Relaxed structures from a DFT study of interstitial H near the interface of SiO2 on the polar faces of GaN

They can include metastable forms and reference structures, such as a clean host or a free molecule. Learned potentials proposed many of the starting structures, and made any amorphous part.

A periodic cell (Ga79H7N75O73Si33, charge -2, net moment 1 μB), relaxed in r2SCAN:
267
Lattice="11.4786 0 0 -0.4415 11.4701 0 0.483 -0.349 25.1699" pbc="T T T"
N 8.521 7.22 0.493
N 4.648 11.111 0.647
N 9.428 4.197 0.693
N 6.291 4.889 0.74
N 0.179 6.516 0.711
N 5.482 8.03 0.722
N 1.94 0.421 0.792
N 1.066 3.472 0.843
N 3.26 5.73 0.766
N 10.785 9.579 0.834
N 7.776 10.369 0.848
N 10.363 1.198 0.897
N 7.253 1.94 0.891
N 2.422 8.808 0.95
N 4.166 2.707 0.97
Ga 8.06 5.448 1.272
Ga 10.31 7.754 1.284
Ga 7.271 8.556 1.35
Ga 6.817 0.134 1.414
Ga 3.76 0.87 1.377
Ga 9.033 2.447 1.448
Ga 11.174 4.756 1.354
Ga 5.049 6.211 1.401
Ga 1.921 7 1.428
Ga 4.212 9.363 1.4
Ga 1.077 10.1 1.428
Ga 0.626 1.695 1.481
Ga 5.932 3.194 1.534
Ga 2.822 3.981 1.464
Ga 9.511 10.899 1.503
N 3.729 0.888 3.342
N 11.199 4.734 3.311
N 8.115 5.507 3.256
N 5.045 6.264 3.333
N 10.31 7.788 3.261
N 7.258 8.546 3.293
N 4.189 9.331 3.342
N 6.815 0.137 3.361
N 0.643 1.684 3.4
N 9.012 2.448 3.387
N 5.929 3.197 3.44
N 2.826 3.975 3.385
N 1.943 7.021 3.36
N 1.065 10.092 3.357
N 9.474 10.857 3.419
Ga 1.963 0.397 4.018
Ga 10.35 1.181 4.041
Ga 7.258 1.915 4.04
Ga 4.145 2.678 4.025
Ga 1.05 3.48 4.01
Ga 9.43 4.248 3.982
Ga 6.376 5.003 4.007
Ga 3.284 5.761 4.005
Ga 0.158 6.521 3.966
Ga 8.566 7.267 3.967
Ga 5.497 8.045 3.99
Ga 2.407 8.822 3.983
Ga 10.786 9.554 4.001
Ga 7.697 10.328 4.005
Ga 4.613 11.105 4.022
N 1.95 0.4 5.944
N 1.051 3.472 5.931
N 9.427 4.246 5.924
N 6.369 5.008 5.941
N 3.298 5.772 5.925
N 0.173 6.531 5.908
N 8.561 7.279 5.917
N 5.497 8.05 5.929
N 2.407 8.838 5.92
N 10.794 9.568 5.934
N 7.698 10.332 5.945
N 10.348 1.174 5.972
N 7.246 1.926 5.963
N 4.146 2.698 5.957
N 4.609 11.108 5.954
Ga 1.964 7.047 6.54
Ga 6.818 0.14 6.612
Ga 3.709 0.902 6.598
Ga 0.646 1.684 6.612
Ga 9.011 2.453 6.591
Ga 5.925 3.222 6.589
Ga 2.814 3.999 6.57
Ga 11.199 4.74 6.564
Ga 8.116 5.511 6.633
Ga 5.053 6.279 6.619
Ga 10.32 7.8 6.58
Ga 7.251 8.555 6.619
Ga 4.175 9.317 6.605
Ga 1.074 10.092 6.616
Ga 9.472 10.843 6.6
N 1.983 7.056 8.45
N 6.823 0.145 8.54
N 3.7 0.907 8.518
N 0.664 1.69 8.542
N 9.004 2.446 8.513
N 5.918 3.235 8.521
N 2.796 4.024 8.483
N 11.189 4.736 8.485
N 10.311 7.807 8.511
N 4.19 9.316 8.535
N 9.495 10.842 8.531
N 8.096 5.508 8.588
N 5.057 6.287 8.555
N 7.254 8.564 8.559
N 1.076 10.103 8.56
Ga 0.216 6.538 9.038
Ga 4.111 2.731 9.072
Ga 10.361 1.184 9.151
Ga 7.234 1.946 9.174
Ga 1.051 3.492 9.191
Ga 9.439 4.216 9.187
Ga 3.279 5.788 9.189
Ga 8.562 7.294 9.238
Ga 2.417 8.815 9.19
Ga 10.806 9.559 9.231
Ga 7.731 10.35 9.203
Ga 4.594 11.112 9.173
Ga 1.959 0.411 9.272
Ga 6.316 4.998 9.279
Ga 5.499 8.056 9.281
N 4.045 2.775 10.941
N 0.263 6.549 10.9
N 10.371 1.187 11.035
N 7.203 1.963 11.11
N 1.01 3.541 11.127
N 9.422 4.193 11.123
N 3.299 5.801 11.094
N 2.434 8.81 11.089
N 7.778 10.369 11.126
N 4.591 11.156 11.088
N 8.566 7.272 11.21
N 5.54 8.055 11.237
N 10.828 9.498 11.211
N 1.986 0.414 11.275
N 6.263 4.965 11.284
Ga 11.181 4.861 11.633
Ga 6.823 0.152 11.695
Ga 3.8 1.032 11.704
Ga 5.775 3.117 11.719
Ga 10.403 7.638 11.676
Ga 9.011 2.38 11.757
Ga 2.789 4.043 11.773
Ga 8.071 5.447 11.784
Ga 1.962 7.042 11.784
Ga 9.567 10.884 11.756
Ga 0.593 1.731 11.918
Ga 7.291 8.626 11.896
Ga 4.166 9.368 11.891
Ga 1.142 10.038 11.865
Ga 4.957 6.319 11.979
O 10.685 6.011 13.116
O 4.902 2.046 13.178
H 2.824 4.005 13.298
H 1.766 6.857 13.287
O 10.585 -0.171 13.448
O 6.157 11.28 13.431
O 8.866 1.88 13.499
O 8.196 5.303 13.581
O 1.303 9.61 13.62
O 7.437 8.951 13.7
O 4.716 6.407 13.824
Si 9.623 5.55 14.262
Si 9.645 0.766 14.376
Si 6.944 10.312 14.436
Si 4.93 2.408 14.766
O 6.012 3.632 14.876
Si 2.238 9.469 14.897
O 3.333 10.686 14.894
O 10.098 4.202 14.999
O 3.034 8.067 15.073
O 8.175 11.177 15.087
Si 3.839 6.665 15.152
O 3.476 2.869 15.305
O 9.589 6.79 15.318
O 2.753 5.443 15.374
O 10.5 1.587 15.509
O 5.842 10.073 15.625
O 5.402 1.156 15.662
O 0.932 3.418 15.701
Si 10.838 3.113 15.927
Si 2.443 3.951 15.918
Si 4.582 11.057 15.855
O 7.288 5.819 16.04
Si 6.715 4.29 16.172
O 1.337 9.645 16.228
Si 8.437 6.92 16.426
O 4.704 6.74 16.578
O 8.031 8.482 16.635
O 7.846 3.275 16.716
O 10.251 9.971 16.745
O 5.561 4.39 17.318
Si 0.239 9.623 17.365
Si 8.801 9.684 17.415
O 4.088 10.884 17.382
O 10.305 3.295 17.481
O 2.602 3.976 17.517
O 7.805 10.928 17.691
Si 5.171 5.87 17.876
O 9.01 6.465 17.873
Si 8.774 3.172 18.045
O 0.184 8.128 18.044
O 0.65 10.786 18.449
O 6.494 6.361 18.735
O 8.52 1.785 18.829
Si 4.714 -0.013 18.863
Si 2.604 4.818 18.873
O 3.948 5.733 18.931
O 9.232 9.25 18.937
Si 7.826 0.336 18.987
O 1.291 5.776 18.982
O 6.236 0.449 19.123
O 3.806 1.312 19.09
O 8.313 4.332 19.098
Si 8.047 5.936 19.061
Si 0.795 7.29 19.288
O 2.147 8.104 19.656
O 3.839 10.218 19.825
Si 0.985 -0.164 19.983
O 2.647 3.674 20.013
Si 2.988 2.111 20.244
O 1.552 1.322 20.297
Si 9.257 10.125 20.303
O 7.93 11.047 20.326
O 8.527 6.605 20.447
O 10.481 11.18 20.436
O 11.155 7.183 20.488
Si 2.686 9.348 20.52
O 1.42 10.291 20.883
Si 9.72 7.38 21.225
O 9.389 8.96 21.406
O 3.942 2.121 21.556
O 3.137 8.703 21.927
O 5.31 -0.004 22.364
Si 4.835 1.479 22.741
O 9.652 6.779 22.759
Si 2.209 8.672 23.245
O 0.91 7.709 23.25
O 6.093 2.249 23.433
O 5.674 8.963 23.412
O 11.078 4.647 23.545
O 9.851 2.249 23.596
O 4.895 4.42 23.571
O 8.387 4.404 23.626
O 2.342 5.141 23.577
O 1.844 10.224 23.641
O 1.154 1.147 23.706
O 7.004 6.574 23.668
O 7.799 -0.252 23.808
O 4.343 6.892 23.849
O 8.319 8.649 23.822
Ga 5.604 10.701 23.815
O 9.933 10.656 23.807
O 3.712 1.138 23.927
Ga 0.764 5.983 23.908
Si 8.563 7.065 23.923
Si 9.828 3.785 24.042
Ga 6.619 3.994 23.955
Ga 10.892 0.892 24.102
Si 3.795 5.395 24.146
Si 5.774 7.578 24.125
Si 2.382 0.264 24.201
Si 8.472 10.178 24.248
H 7.712 1.547 25.036
H 1.572 3.083 24.989
H 11.236 9.338 24.986
H 4.689 2.38 25.123
H 2.915 8.425 25.05

A periodic cell (Ga79H7N75O73Si33, charge +1), relaxed in r2SCAN:
267
Lattice="11.4786 0 0 -0.4415 11.4701 0 0.483 -0.349 25.1699" pbc="T T T"
N 2.309 8.834 0.322
N 8.473 7.212 0.506
N 4.6 11.136 0.591
N 9.382 4.189 0.689
N 6.252 4.891 0.722
N 3.228 5.733 0.693
N 0.109 6.484 0.693
N 5.441 8.035 0.682
N 1.891 0.471 0.83
N 1.012 3.478 0.846
N 10.714 9.57 0.823
N 7.731 10.366 0.839
N 10.313 1.195 0.898
N 7.2 1.936 0.887
N 4.114 2.732 0.951
Ga 4.09 9.385 1.221
Ga 8.021 5.437 1.27
Ga 1.852 7.051 1.268
Ga 10.259 7.744 1.268
Ga 1.026 10.106 1.311
Ga 6.768 0.128 1.392
Ga 3.718 0.897 1.354
Ga 8.979 2.439 1.441
Ga 2.762 3.987 1.447
Ga 11.118 4.742 1.362
Ga 5.014 6.206 1.372
Ga 7.234 8.565 1.352
Ga 0.557 1.712 1.507
Ga 5.884 3.195 1.52
Ga 9.46 10.903 1.504
N 8.06 5.502 3.248
N 1.9 7.051 3.229
N 10.255 7.779 3.242
N 4.092 9.323 3.199
N 6.755 0.126 3.341
N 3.68 0.897 3.323
N 11.148 4.729 3.312
N 4.988 6.264 3.298
N 7.197 8.543 3.285
N 1.031 10.072 3.259
N 0.585 1.681 3.417
N 8.954 2.443 3.385
N 5.87 3.199 3.428
N 2.769 3.984 3.364
N 9.422 10.851 3.418
Ga 0.119 6.524 3.913
Ga 8.511 7.262 3.949
Ga 5.418 8.055 3.926
Ga 2.352 8.819 3.93
Ga 1.916 0.382 3.97
Ga 10.29 1.176 4.036
Ga 7.193 1.908 4.016
Ga 4.088 2.685 4.008
Ga 0.999 3.479 4.003
Ga 9.376 4.245 3.969
Ga 6.319 5.002 3.986
Ga 3.22 5.775 3.951
Ga 10.746 9.545 3.952
Ga 7.64 10.325 3.985
Ga 4.547 11.089 3.964
N 1.897 0.38 5.915
N 7.176 1.917 5.944
N 4.079 2.694 5.949
N 0.999 3.463 5.927
N 9.373 4.247 5.913
N 6.306 5.005 5.924
N 3.231 5.765 5.888
N 0.131 6.522 5.873
N 8.508 7.277 5.901
N 5.428 8.052 5.888
N 2.354 8.828 5.882
N 10.753 9.558 5.896
N 7.638 10.325 5.929
N 4.548 11.09 5.918
N 10.289 1.165 5.972
Ga 8.941 2.453 6.547
Ga 11.15 4.731 6.54
Ga 1.91 7.039 6.51
Ga 10.274 7.791 6.545
Ga 6.757 0.13 6.578
Ga 3.654 0.893 6.563
Ga 0.598 1.672 6.575
Ga 5.86 3.218 6.564
Ga 2.752 3.995 6.563
Ga 8.056 5.509 6.602
Ga 4.986 6.274 6.578
Ga 7.19 8.547 6.578
Ga 4.115 9.312 6.577
Ga 1.02 10.08 6.582
Ga 9.419 10.819 6.556
N 1.932 7.042 8.432
N 6.766 0.134 8.528
N 3.646 0.898 8.508
N 0.611 1.665 8.525
N 8.924 2.45 8.469
N 5.847 3.225 8.505
N 2.721 4.008 8.498
N 11.144 4.711 8.477
N 4.992 6.27 8.536
N 10.266 7.794 8.491
N 7.2 8.553 8.537
N 4.13 9.312 8.543
N 9.438 10.806 8.499
N 8.035 5.505 8.559
N 1.02 10.088 8.553
Ga 10.272 1.17 9.026
Ga 0.163 6.517 9.009
Ga 7.167 1.944 9.141
Ga 4.052 2.725 9.072
Ga 9.375 4.216 9.141
Ga 2.34 8.791 9.149
Ga 4.548 11.127 9.135
Ga 1.911 0.393 9.238
Ga 0.979 3.456 9.197
Ga 6.266 4.981 9.249
Ga 3.217 5.769 9.185
Ga 8.515 7.28 9.207
Ga 5.462 8.024 9.215
Ga 10.751 9.538 9.217
Ga 7.677 10.337 9.177
N 10.235 1.181 10.9
N 0.228 6.518 10.872
N 3.988 2.756 10.952
N 7.127 1.952 11.086
N 9.359 4.202 11.076
N 3.229 5.763 11.105
N 2.378 8.794 11.094
N 7.743 10.363 11.121
N 4.537 11.147 11.113
N 0.903 3.427 11.216
N 8.512 7.266 11.18
N 5.487 8.048 11.231
N 1.931 0.403 11.289
N 6.217 4.953 11.257
N 10.793 9.482 11.251
Ga 4.131 9.338 11.495
Ga 11.108 4.84 11.615
Ga 6.802 0.156 11.71
Ga 0.435 1.568 11.717
Ga 8.923 2.412 11.676
Ga 5.722 3.115 11.733
Ga 10.352 7.59 11.681
Ga 9.54 10.903 11.689
Ga 3.752 1.045 11.751
Ga 2.721 3.997 11.8
Ga 8.018 5.446 11.777
Ga 1.897 6.996 11.794
Ga 7.275 8.613 11.895
Ga 1.098 10.03 11.919
Ga 4.915 6.265 11.967
O 10.63 6.043 13.062
O 10.962 0.323 13.193
O 4.888 2.034 13.207
H 2.739 3.939 13.324
H 1.686 6.93 13.302
O 6.644 -0.176 13.448
O 8.933 1.981 13.437
O 8.179 5.31 13.567
O 7.413 8.928 13.688
O 1.474 9.762 13.66
O 4.799 6.385 13.79
Si 9.823 0.922 14.262
Si 9.603 5.578 14.25
Si 7.076 10.347 14.409
Si 4.963 2.416 14.812
O 8.5 11.113 14.756
O 6.058 3.633 14.874
O 3.154 8.074 14.934
Si 2.387 9.497 14.946
O 10.135 4.242 14.963
O 3.553 10.64 14.953
Si 3.933 6.67 15.127
O 3.508 2.897 15.325
O 2.826 5.476 15.325
O 9.627 6.824 15.285
O 10.581 1.674 15.475
O 5.44 1.194 15.746
O 0.98 3.5 15.679
O 6.104 10.228 15.716
Si 10.892 3.202 15.936
Si 2.495 4.01 15.923
O 7.376 5.83 16.043
Si 4.742 11.074 15.974
Si 6.779 4.303 16.168
O 1.524 9.599 16.297
Si 8.519 6.94 16.444
O 4.793 6.779 16.54
O 7.903 3.28 16.708
O 8.173 8.516 16.658
O 10.475 9.884 16.845
O 5.625 4.432 17.307
O 10.352 3.35 17.476
O 2.636 4.085 17.511
Si 0.471 9.613 17.49
Si 9 9.651 17.483
O 4.228 10.8 17.486
O 8.08 10.968 17.684
Si 5.272 5.926 17.856
O 9.117 6.476 17.878
Si 8.822 3.196 18.049
O 0.511 8.187 18.283
O 0.876 10.817 18.519
O 6.599 6.421 18.7
O 8.578 1.814 18.836
Si 2.738 4.864 18.9
O 4.057 5.813 18.915
Si 4.861 -0.164 19.009
Si 7.99 0.32 18.993
O 9.365 9.198 19.007
O 8.358 4.357 19.095
Si 8.135 5.965 19.064
O 6.398 0.301 19.152
O 1.445 5.806 19.158
O 3.958 1.163 19.264
Si 0.984 7.303 19.554
Si 1.158 -0.127 20.047
O 2.869 3.669 19.965
O 4.011 10.066 20.011
O 2.272 8.036 20.211
O 1.621 1.405 20.295
Si 3.097 2.108 20.269
O 8.114 11.068 20.341
Si 9.407 10.107 20.354
O 8.601 6.612 20.469
O 10.663 11.117 20.487
O 11.239 7.147 20.631
Si 2.839 9.38 20.9
O 1.639 10.451 21.032
Si 9.779 7.373 21.276
O 9.468 8.953 21.477
O 3.943 2.203 21.649
O 5.356 0.051 22.322
O 3.153 8.934 22.463
Si 4.816 1.485 22.776
O 9.708 6.771 22.82
O 4.976 4.585 23.426
O 5.665 8.975 23.385
O 11.081 4.558 23.525
O 2.331 5.16 23.506
O 0.977 7.698 23.482
O 9.746 2.217 23.615
O 6.003 2.272 23.566
O 8.38 4.431 23.617
O 7.014 6.556 23.623
Si 2.098 8.801 23.693
O 7.796 -0.253 23.791
O 1.101 1.282 23.753
O 8.271 8.627 23.834
O 1.497 10.284 23.827
O 9.921 10.64 23.817
Ga 5.604 10.731 23.775
O 3.685 1.037 23.923
Ga 6.625 4.006 23.947
Ga 0.709 5.924 23.901
O 4.329 6.938 23.858
Si 8.579 7.045 23.936
Si 9.796 3.757 24.036
Ga 10.842 0.894 24.094
Si 3.773 5.323 24.096
Si 5.893 7.621 24.102
Si 2.279 0.34 24.25
Si 8.453 10.169 24.24
H 3.757 7.563 24.396
H 7.666 1.553 25.032
H 1.484 3.053 24.994
H 11.117 9.345 24.979
H 4.686 2.393 25.106

A periodic cell (Ga79H7N75O73Si33, charge +1), relaxed in r2SCAN:
267
Lattice="11.4786 0 0 -0.4415 11.4701 0 0.483 -0.349 25.1699" pbc="T T T"
N 2.334 8.795 0.307
N 8.464 7.212 0.504
N 4.611 11.143 0.599
N 9.373 4.188 0.691
N 6.242 4.897 0.734
N 3.214 5.74 0.72
N 0.093 6.478 0.696
N 5.425 8.038 0.695
N 1.902 0.46 0.824
N 1.013 3.475 0.846
N 10.73 9.56 0.816
N 7.736 10.363 0.84
N 10.318 1.194 0.9
N 7.202 1.943 0.889
N 4.114 2.732 0.951
Ga 8.011 5.439 1.268
Ga 1.824 6.983 1.318
Ga 10.245 7.735 1.266
Ga 7.224 8.558 1.339
Ga 4.168 9.414 1.286
Ga 0.998 10.14 1.337
Ga 6.783 0.137 1.391
Ga 3.73 0.9 1.355
Ga 8.98 2.44 1.441
Ga 2.766 3.99 1.443
Ga 11.108 4.732 1.361
Ga 5 6.213 1.381
Ga 0.562 1.714 1.502
Ga 5.883 3.2 1.523
Ga 9.46 10.901 1.499
N 10.254 7.778 3.243
N 4.1 9.327 3.234
N 6.761 0.126 3.343
N 3.684 0.895 3.325
N 11.148 4.725 3.313
N 8.06 5.5 3.252
N 4.987 6.264 3.313
N 1.893 7.046 3.259
N 7.197 8.543 3.282
N 1.037 10.067 3.263
N 0.591 1.677 3.414
N 8.958 2.44 3.386
N 5.871 3.197 3.432
N 2.769 3.98 3.368
N 9.428 10.847 3.415
Ga 0.108 6.518 3.928
Ga 8.508 7.261 3.949
Ga 5.428 8.048 3.943
Ga 2.355 8.814 3.944
Ga 1.922 0.386 3.977
Ga 10.293 1.174 4.034
Ga 7.196 1.909 4.018
Ga 4.09 2.686 4.012
Ga 1.001 3.476 4.004
Ga 9.375 4.243 3.971
Ga 6.32 5 3.989
Ga 3.224 5.766 3.964
Ga 10.743 9.539 3.957
Ga 7.643 10.321 3.984
Ga 4.555 11.099 3.981
N 1.9 0.377 5.918
N 7.178 1.915 5.947
N 1 3.46 5.928
N 9.374 4.244 5.915
N 6.308 5.003 5.929
N 3.232 5.762 5.898
N 0.129 6.519 5.883
N 8.509 7.276 5.903
N 5.43 8.05 5.9
N 2.355 8.827 5.89
N 10.756 9.555 5.899
N 7.641 10.323 5.93
N 4.551 11.091 5.929
N 10.291 1.162 5.971
N 4.081 2.692 5.953
Ga 8.943 2.451 6.549
Ga 11.15 4.726 6.545
Ga 1.91 7.036 6.517
Ga 6.763 0.129 6.583
Ga 3.656 0.893 6.57
Ga 0.599 1.671 6.578
Ga 5.862 3.216 6.567
Ga 2.752 3.992 6.568
Ga 8.057 5.507 6.604
Ga 4.989 6.27 6.586
Ga 10.273 7.79 6.551
Ga 7.194 8.547 6.584
Ga 4.118 9.311 6.585
Ga 1.021 10.079 6.59
Ga 9.421 10.818 6.558
N 1.933 7.041 8.437
N 6.769 0.133 8.532
N 3.647 0.896 8.513
N 0.612 1.663 8.528
N 8.926 2.448 8.471
N 5.848 3.224 8.508
N 2.721 4.006 8.502
N 11.145 4.709 8.482
N 4.993 6.268 8.541
N 10.267 7.793 8.495
N 7.202 8.552 8.541
N 4.131 9.31 8.549
N 9.44 10.805 8.5
N 8.037 5.503 8.561
N 1.021 10.086 8.558
Ga 10.273 1.168 9.029
Ga 0.164 6.515 9.013
Ga 7.168 1.943 9.143
Ga 4.053 2.724 9.075
Ga 9.376 4.215 9.144
Ga 4.549 11.126 9.139
Ga 1.912 0.392 9.243
Ga 0.98 3.454 9.202
Ga 3.218 5.767 9.189
Ga 8.516 7.278 9.211
Ga 5.464 8.023 9.22
Ga 2.341 8.79 9.155
Ga 10.751 9.537 9.221
Ga 7.68 10.336 9.18
Ga 6.268 4.979 9.252
N 10.236 1.179 10.903
N 0.229 6.517 10.875
N 3.989 2.756 10.954
N 7.128 1.952 11.087
N 9.36 4.201 11.079
N 3.229 5.761 11.108
N 2.379 8.793 11.099
N 7.745 10.362 11.124
N 4.538 11.147 11.116
N 0.903 3.425 11.22
N 8.514 7.264 11.182
N 5.488 8.047 11.234
N 1.932 0.403 11.292
N 6.218 4.952 11.259
N 10.793 9.482 11.253
Ga 4.133 9.338 11.501
Ga 11.109 4.84 11.618
Ga 6.804 0.155 11.71
Ga 0.435 1.567 11.723
Ga 8.924 2.411 11.679
Ga 5.723 3.115 11.734
Ga 10.353 7.589 11.685
Ga 9.541 10.903 11.693
Ga 3.753 1.045 11.754
Ga 2.722 3.995 11.803
Ga 8.019 5.445 11.779
Ga 1.898 6.994 11.799
Ga 7.276 8.611 11.896
Ga 1.097 10.029 11.921
Ga 4.915 6.263 11.97
O 10.629 6.045 13.063
O 10.964 0.326 13.196
O 4.889 2.034 13.205
H 2.74 3.937 13.327
H 1.685 6.925 13.306
O 6.645 -0.18 13.447
O 8.932 1.979 13.439
O 8.179 5.307 13.568
O 7.416 8.925 13.688
O 1.462 9.756 13.663
O 4.796 6.382 13.792
Si 9.822 0.922 14.265
Si 9.602 5.578 14.251
Si 7.078 10.343 14.408
Si 4.963 2.42 14.809
O 8.501 11.11 14.754
O 6.057 3.637 14.869
O 3.152 8.074 14.928
Si 2.384 9.497 14.942
O 3.552 10.64 14.936
O 10.137 4.242 14.96
Si 3.929 6.67 15.127
O 3.509 2.897 15.325
O 2.823 5.476 15.328
O 9.624 6.826 15.284
O 10.578 1.675 15.479
O 5.445 1.194 15.734
O 0.98 3.497 15.676
O 6.101 10.225 15.711
Si 10.892 3.203 15.936
Si 2.494 4.008 15.926
O 7.368 5.836 16.037
Si 4.741 11.075 15.958
Si 6.775 4.309 16.163
O 1.528 9.599 16.297
Si 8.513 6.944 16.44
O 4.787 6.783 16.54
O 7.902 3.288 16.704
O 8.169 8.52 16.652
O 10.471 9.886 16.826
O 5.619 4.434 17.3
O 10.351 3.357 17.474
O 2.631 4.078 17.514
Si 0.463 9.609 17.48
Si 8.999 9.657 17.472
O 4.22 10.81 17.467
O 8.08 10.975 17.672
Si 5.263 5.926 17.854
O 9.109 6.478 17.872
Si 8.82 3.203 18.046
O 0.489 8.177 18.263
O 0.864 10.811 18.514
O 6.59 6.422 18.695
O 8.58 1.818 18.829
Si 2.73 4.861 18.902
O 4.048 5.811 18.911
Si 4.86 -0.15 18.987
Si 7.99 0.325 18.982
O 9.368 9.206 18.996
O 6.397 0.311 19.132
O 8.354 4.361 19.092
Si 8.127 5.968 19.059
O 3.957 1.176 19.249
O 1.433 5.8 19.153
Si 0.967 7.298 19.537
Si 1.152 -0.125 20.039
O 2.866 3.671 19.971
O 4.011 10.074 19.978
O 2.261 8.043 20.168
O 1.623 1.403 20.288
Si 3.099 2.109 20.268
Si 9.405 10.11 20.346
O 8.11 11.069 20.33
O 8.591 6.62 20.46
O 10.658 11.123 20.485
O 11.23 7.148 20.625
Si 2.839 9.383 20.854
O 1.638 10.449 21.017
Si 9.769 7.372 21.275
O 9.469 8.956 21.468
O 3.948 2.188 21.646
O 5.359 0.042 22.318
O 3.17 8.928 22.407
Si 4.831 1.481 22.774
O 9.679 6.761 22.812
O 5.697 8.971 23.395
O 4.92 4.506 23.483
O 11.063 4.563 23.526
O 2.321 5.131 23.538
O 0.981 7.683 23.457
O 9.748 2.217 23.617
O 6.031 2.253 23.558
O 8.362 4.425 23.625
O 6.985 6.566 23.648
Si 2.108 8.779 23.612
O 1.111 1.26 23.75
O 7.807 -0.244 23.799
O 8.306 8.635 23.827
O 1.531 10.261 23.824
O 9.933 10.644 23.827
Ga 5.62 10.718 23.761
O 3.699 1.028 23.925
Ga 0.715 5.908 23.898
O 4.294 6.936 23.87
Si 8.547 7.05 23.928
Si 9.781 3.759 24.036
Ga 6.601 4.012 23.951
Ga 10.847 0.899 24.093
Si 3.773 5.388 24.094
Si 5.783 7.583 24.091
Si 2.296 0.325 24.238
Si 8.461 10.168 24.237
H 3.507 7.829 24.947
H 7.664 1.561 25.033
H 1.495 3.064 24.992
H 11.134 9.341 24.972
H 4.683 2.404 25.106
